Relaxed structures: Fm-3m YSe(100) on P-3m1 CaCd2P2(10-11)

6 cells of YSe(100) on 3 of CaCd2P2(10-11), with [01-1] along [2-1-1-3]; the film is strained by +4.6% and −1.7% in the plane and −0.2% along its normal. The learned potential PET-MAD placed the film on the substrate, for up to three pairs of terminations. DFT then relaxed up to 6 Å on each side of the interface, with the rest of the substrate held and the rest of the film rigid, and the same atoms of each slab alone.

The interface (21 Ca, 42 Cd, 42 P, 30 Se and 30 Y atoms), relaxed in r2SCAN+rVV10:
165
Lattice="2.1387 7.9293 0 -12.8321 0 0 0 0 48" pbc="T T F"
Cd -8.553 2.086 6.545
Cd -4.276 2.086 6.545
Cd 0.002 2.086 6.545
P -10.691 3.47 6.736
P -6.414 3.47 6.736
P -2.136 3.47 6.736
Ca -8.556 5.499 7.173
Ca -4.279 5.499 7.173
Ca -0.002 5.499 7.173
P -10.696 7.533 7.325
P -6.418 7.533 7.325
P -2.141 7.533 7.325
Cd -10.695 0.779 8.211
Cd -6.417 0.779 8.211
Cd -2.14 0.779 8.211
Cd -10.693 3.776 9.327
Cd -6.415 3.776 9.327
Cd -2.138 3.776 9.327
P -8.554 5.116 10.081
P -4.276 5.116 10.081
P 0.001 5.116 10.081
Ca -10.694 7.194 10.384
Ca -6.417 7.194 10.384
Ca -2.139 7.194 10.384
P -10.694 1.353 10.721
P -6.417 1.353 10.721
P -2.139 1.353 10.721
Cd -8.555 2.676 11.373
Cd -4.277 2.676 11.373
Cd 0 2.676 11.373
Cd -8.555 5.537 12.654
Cd -4.277 5.537 12.654
Cd 0 5.537 12.654
P -10.693 6.874 13.344
P -6.416 6.874 13.344
P -2.139 6.874 13.344
Ca -10.693 1.007 13.651
Ca -6.416 1.007 13.651
Ca -2.139 1.007 13.651
P -8.555 3.07 13.957
P -4.277 3.07 13.957
P 0 3.07 13.957
Cd -10.693 4.406 14.648
Cd -6.416 4.406 14.648
Cd -2.139 4.406 14.648
Cd -10.693 7.268 15.929
Cd -6.416 7.268 15.929
Cd -2.139 7.268 15.929
P -10.693 0.675 16.619
P -6.416 0.675 16.619
P -2.139 0.675 16.619
Ca -8.555 2.738 16.926
Ca -4.277 2.738 16.926
Ca 0 2.738 16.926
P -10.693 4.8 17.233
P -6.416 4.8 17.233
P -2.139 4.8 17.233
Cd -8.555 6.137 17.923
Cd -4.277 6.137 17.923
Cd 0 6.137 17.923
Cd -10.693 1.069 19.204
Cd -6.416 1.069 19.204
Cd -2.139 1.069 19.204
P -8.555 2.406 19.895
P -4.277 2.406 19.895
P 0 2.406 19.895
Ca -10.693 4.468 20.201
Ca -6.416 4.468 20.201
Ca -2.139 4.468 20.201
P -8.555 6.531 20.508
P -4.277 6.531 20.508
P 0 6.531 20.508
Cd -10.693 7.867 21.198
Cd -6.416 7.867 21.198
Cd -2.139 7.867 21.198
Cd -8.555 2.8 22.48
Cd -4.277 2.8 22.48
Cd 0 2.8 22.48
P -6.403 4.147 23.137
P -10.706 4.111 23.178
P -2.159 4.101 23.19
Ca -8.558 6.217 23.476
Ca -4.292 6.236 23.451
Ca 0.023 6.189 23.457
P -4.253 0.281 23.77
P 0.023 0.33 23.762
P -8.525 0.358 23.767
Cd -6.362 1.685 24.407
Cd -2.129 1.625 24.471
Cd -10.672 1.671 24.573
Cd -2.157 4.819 25.63
Cd -10.676 4.645 25.72
Cd -6.381 4.748 25.651
P -8.546 5.956 26.443
Ca -8.504 0.073 26.701
P -0.079 5.733 26.746
P -4.319 5.931 26.712
Ca -10.713 7.775 26.672
Ca -2.147 7.891 26.795
P -6.268 2.088 26.958
P -2.078 1.795 27.065
P -10.602 1.936 27.176
Cd -4.095 3.384 27.246
Cd 0.021 3.212 27.265
Cd -8.367 3.502 27.398
Se -8.326 0.922 29.839
Y -4.787 6.263 29.816
Se 1.709 6.381 29.752
Se -2.335 7.731 29.763
Y -1.946 1.071 29.919
Y -6.021 2.443 29.852
Se -3.334 3.728 29.938
Se -7.322 5.102 29.897
Y -0.812 5.201 29.898
Y -8.72 7.793 29.892
Se 0.465 2.462 30.04
Y -9.798 3.551 29.991
Y -8.354 1.047 32.713
Se -5.863 2.367 32.74
Y -7.271 4.978 32.716
Se -4.799 6.358 32.72
Y 1.546 6.458 32.668
Y -2.274 7.65 32.684
Se -8.726 7.674 32.735
Se -1.981 1.113 32.762
Y 0.483 2.448 32.811
Se -9.806 3.735 32.788
Y -3.386 3.723 32.767
Se -0.892 5.053 32.757
Se -8.366 1.079 35.616
Y -1.95 1.079 35.616
Y -5.871 2.4 35.616
Se 0.545 2.4 35.616
Y -9.792 3.722 35.616
Se -3.376 3.722 35.616
Se -7.296 5.043 35.616
Y -0.88 5.043 35.616
Y -4.801 6.365 35.616
Se 1.615 6.365 35.616
Y -8.722 7.686 35.616
Se -2.306 7.686 35.616
Se -1.951 1.075 38.404
Se -5.872 2.397 38.404
Se -9.793 3.718 38.404
Se -0.882 5.04 38.404
Se -4.802 6.362 38.404
Se -8.723 7.683 38.404
Y -8.367 1.075 38.535
Y 0.544 2.397 38.535
Y -3.376 3.719 38.535
Y -7.297 5.04 38.535
Y 1.614 6.362 38.535
Y -2.307 7.683 38.535
Y -1.949 1.076 41.115
Y -5.87 2.398 41.115
Y -9.791 3.72 41.115
Y -0.88 5.041 41.115
Y -4.801 6.363 41.115
Y -8.722 7.684 41.115
Se -8.365 1.076 41.499
Se 0.546 2.398 41.499
Se -3.375 3.719 41.499
Se -7.296 5.041 41.499
Se 1.615 6.362 41.499
Se -2.305 7.684 41.499

The strained slab of Fm-3m YSe(100) alone (30 Se and 30 Y atoms), relaxed in r2SCAN+rVV10:
60
Lattice="2.1387 7.9293 0 -12.8321 0 0 0 0 25.6" pbc="T T F"
Se -8.343 1.045 6.852
Se 0.568 2.367 6.852
Se -3.353 3.688 6.852
Se -7.274 5.01 6.852
Se 1.638 6.331 6.852
Se -2.283 7.653 6.852
Y -1.927 1.045 7.298
Y -5.848 2.367 7.298
Y -9.769 3.688 7.298
Y -0.858 5.01 7.298
Y -4.778 6.331 7.298
Y -8.699 7.653 7.298
Y -8.343 1.045 9.827
Y 0.568 2.366 9.827
Y -3.353 3.688 9.827
Y -7.273 5.009 9.827
Y 1.638 6.331 9.827
Y -2.283 7.653 9.827
Se -1.927 1.045 10.023
Se -5.848 2.366 10.023
Se -9.769 3.688 10.023
Se -0.858 5.01 10.023
Se -4.778 6.331 10.023
Se -8.699 7.653 10.023
Se -8.342 1.047 12.804
Y -1.926 1.047 12.804
Y -5.847 2.368 12.804
Se 0.569 2.368 12.804
Y -9.768 3.69 12.804
Se -3.352 3.69 12.804
Se -7.273 5.011 12.804
Y -0.857 5.011 12.804
Y -4.778 6.333 12.804
Se 1.638 6.333 12.804
Y -8.699 7.654 12.804
Se -2.283 7.654 12.804
Se -1.927 1.043 15.592
Se -5.848 2.365 15.592
Se -9.769 3.687 15.592
Se -0.858 5.008 15.592
Se -4.779 6.33 15.592
Se -8.7 7.651 15.592
Y -8.343 1.044 15.724
Y 0.568 2.365 15.724
Y -3.353 3.687 15.724
Y -7.274 5.008 15.724
Y 1.637 6.33 15.724
Y -2.284 7.651 15.724
Y -1.926 1.044 18.304
Y -5.847 2.366 18.304
Y -9.768 3.688 18.304
Y -0.857 5.009 18.304
Y -4.778 6.331 18.304
Y -8.699 7.652 18.304
Se -8.342 1.044 18.687
Se 0.57 2.366 18.687
Se -3.351 3.687 18.687
Se -7.272 5.009 18.687
Se 1.639 6.33 18.687
Se -2.282 7.652 18.687
